Relaxed surfaces of LuCoGe3 (Cmmm)

Miller indices refer to the conventional cell with roughly a = 4.0 Å, b = 21.4 Å, c = 4.0 Å. A slab's termination, or an adsorbate's site, needn't be the most stable one. Unless it was free, the lattice is the bulk crystal's, which may come from another functional.

A (131) slab with C added as an adsorbate (1 C, 6 Co, 18 Ge and 6 Lu atoms), relaxed in RPBE with the first 16 atoms held:
31
Lattice="5.786 0 0 -1.4125 11.7448 0 0 0 21.5525" pbc="T T F"
Ge 1.311 10.477 6.545
Co 1.385 2.855 6.588
Ge 3.109 6.768 6.648
Ge 4.516 10.473 6.56
Ge 1.243 5.095 6.741
Ge 2.937 1.228 6.989
Ge 5.61 1.242 6.974
Lu 4.192 4.002 7.034
Lu 0.082 7.803 7.059
Co 2.916 8.946 7.301
Co 4.287 1.72 8.977
Ge 0.101 5.741 9.126
Ge 4.371 9.476 9.144
Lu 1.361 2.906 9.245
Ge 1.499 9.469 9.155
Lu 2.967 6.701 9.807
Ge 2.842 0.139 9.896
Ge 4.169 3.91 9.924
Ge 5.761 0.163 9.975
Co -0.016 7.877 10.229
C 4.759 7.27 11.661
Co 1.433 0.698 11.753
Ge 3.915 9.112 11.758
Lu 4.315 1.891 11.977
Lu 0.289 5.422 12.043
Ge 1.375 8.281 12.197
Co 3.211 6.824 12.441
Ge 1.351 2.839 12.478
Ge 3.232 4.528 12.542
Ge 1.588 10.922 12.541
Ge 4.296 11.18 13.078

A (131) slab (6 Co, 18 Ge and 6 Lu atoms), relaxed in RPBE with the first 16 atoms held:
30
Lattice="5.786 0 0 -1.4125 11.7448 0 0 0 21.5525" pbc="T T F"
Ge 1.311 10.477 6.545
Co 1.385 2.855 6.588
Ge 3.109 6.768 6.648
Ge 4.516 10.473 6.56
Ge 1.243 5.095 6.741
Ge 2.937 1.228 6.989
Ge 5.61 1.242 6.974
Lu 4.192 4.002 7.034
Lu 0.082 7.803 7.059
Co 2.916 8.946 7.301
Co 4.287 1.72 8.977
Ge 0.101 5.741 9.126
Ge 4.371 9.476 9.144
Lu 1.361 2.906 9.245
Ge 1.499 9.469 9.155
Lu 2.967 6.701 9.807
Ge 2.828 0.14 9.892
Ge 5.743 0.131 9.919
Ge 4.229 3.866 9.924
Co 0.041 7.886 10.074
Co 1.425 0.665 11.755
Lu 4.259 1.808 11.996
Lu 0.139 5.607 12.015
Ge 1.388 8.383 12.07
Ge 4.513 8.36 12.087
Ge 3.088 4.516 12.311
Ge 1.23 2.84 12.417
Co 2.945 6.755 12.462
Ge 1.624 10.879 12.499
Ge 4.205 10.881 12.505

A (131) slab with CH3 added as an adsorbate (1 C, 6 Co, 18 Ge, 3 H and 6 Lu atoms), relaxed in RPBE with the first 16 atoms held:
34
Lattice="5.786 0 0 -1.4125 11.7448 0 0 0 21.5525" pbc="T T F"
Ge 1.311 10.477 6.545
Co 1.385 2.855 6.588
Ge 3.109 6.768 6.648
Ge 4.516 10.473 6.56
Ge 1.243 5.095 6.741
Ge 2.937 1.228 6.989
Ge 5.61 1.242 6.974
Lu 4.192 4.002 7.034
Lu 0.082 7.803 7.059
Co 2.916 8.946 7.301
Co 4.287 1.72 8.977
Ge 0.101 5.741 9.126
Ge 4.371 9.476 9.144
Lu 1.361 2.906 9.245
Ge 1.499 9.469 9.155
Lu 2.967 6.701 9.807
Ge 2.84 0.131 9.913
Ge 5.758 0.14 9.878
Ge 4.206 3.887 9.894
Co 0.037 7.876 10.099
Co 1.379 0.685 11.749
Ge 1.442 8.54 11.89
Lu 4.275 1.827 11.968
Ge 4.376 8.324 11.981
Lu 0.197 5.639 12.125
Ge 3.174 4.568 12.23
Ge 1.278 2.881 12.367
Ge 4.178 10.861 12.468
Ge 1.583 10.959 12.585
Co 2.713 6.792 12.675
C 1.393 6.353 14.207
H 0.444 6.913 14.365
H 1.22 5.303 14.523
H 2.095 6.779 14.945

A (131) slab with CH3 added as an adsorbate (1 C, 6 Co, 18 Ge, 3 H and 6 Lu atoms), relaxed in RPBE with the first 16 atoms held:
34
Lattice="5.786 0 0 -1.4125 11.7448 0 0 0 21.5525" pbc="T T F"
Ge 1.311 10.477 6.545
Co 1.385 2.855 6.588
Ge 3.109 6.768 6.648
Ge 4.516 10.473 6.56
Ge 1.243 5.095 6.741
Ge 2.937 1.228 6.989
Ge 5.61 1.242 6.974
Lu 4.192 4.002 7.034
Lu 0.082 7.803 7.059
Co 2.916 8.946 7.301
Co 4.287 1.72 8.977
Ge 0.101 5.741 9.126
Ge 4.371 9.476 9.144
Lu 1.361 2.906 9.245
Ge 1.499 9.469 9.155
Lu 2.967 6.701 9.807
Ge 5.757 0.126 9.909
Ge 2.791 0.168 9.859
Ge 4.233 3.87 9.923
Co 0.046 7.89 10.089
Co 1.484 0.628 11.759
Lu 4.244 1.791 11.964
Lu 0.156 5.61 12.007
Ge 1.416 8.443 12.023
Ge 4.483 8.394 12.047
Ge 3.096 4.512 12.317
Ge 1.243 2.799 12.42
Co 2.93 6.761 12.441
Ge 4.176 10.897 12.466
Ge 1.517 10.863 12.914
C 1.451 10.688 14.935
H 0.458 10.316 15.221
H 2.22 9.984 15.279
H 1.615 11.672 15.395
